Relaxed surfaces of B2O3 (Cm)

Miller indices refer to the conventional cell with roughly a = 7.2 Å, b = 15.2 Å, c = 4.7 Å, beta = 118.0°. A slab's termination, or an adsorbate's site, needn't be the most stable one. Unless it was free, the lattice is the bulk crystal's, which may come from another functional.

A (20-1) slab (24 B and 36 O atoms), relaxed in r2SCAN with the first 30 atoms held:
60
Lattice="8.7641 0 0 -4.3821 7.608 0 0 0 22.4755" pbc="T T F"
O 6.179 0 9.62
B 5.639 1.243 9.659
O 4.286 1.47 9.693
O 6.516 2.312 9.674
O 2.134 5.296 9.674
O -0.096 6.138 9.693
B 1.257 6.365 9.659
B 3.805 2.748 9.758
O 2.454 2.925 9.826
B 6.031 3.588 9.765
O 0.291 3.79 9.784
O 4.673 3.818 9.784
B 1.649 4.02 9.765
O -1.928 4.683 9.826
B -0.577 4.86 9.758
O 3.033 0 12.649
B 2.494 1.243 12.688
O 1.141 1.47 12.723
O 3.371 2.312 12.704
O -1.011 5.296 12.704
O -3.241 6.138 12.723
B -1.888 6.365 12.688
B 0.659 2.748 12.788
B 2.886 3.588 12.794
O 1.527 3.818 12.814
O 5.909 3.79 12.814
B -1.496 4.02 12.794
B 5.041 4.86 12.788
O -0.691 2.925 12.856
O 3.691 4.683 12.856
O 0.532 0 6.437
B 0.003 1.247 6.525
O 0.877 2.312 6.533
O 5.259 5.296 6.533
B 4.385 6.361 6.525
O 7.413 1.476 6.583
O 3.031 6.132 6.583
B 6.943 2.755 6.737
B 0.403 3.582 6.72
B 4.785 4.026 6.72
B 2.561 4.853 6.737
O 5.593 2.933 6.789
O -0.95 3.81 6.835
O 3.432 3.798 6.835
O 1.211 4.675 6.789
O 8.596 0 15.78
B -0.709 1.246 15.787
O 6.703 1.469 15.814
O 0.166 2.313 15.801
B 6.213 2.751 15.799
O 4.865 2.919 15.833
B -0.321 3.597 15.81
O -1.68 3.818 15.781
O 2.702 3.79 15.781
B 4.061 4.011 15.81
O 0.483 4.689 15.833
B 1.831 4.857 15.799
O 4.548 5.295 15.801
O 2.321 6.139 15.814
B 3.673 6.362 15.787
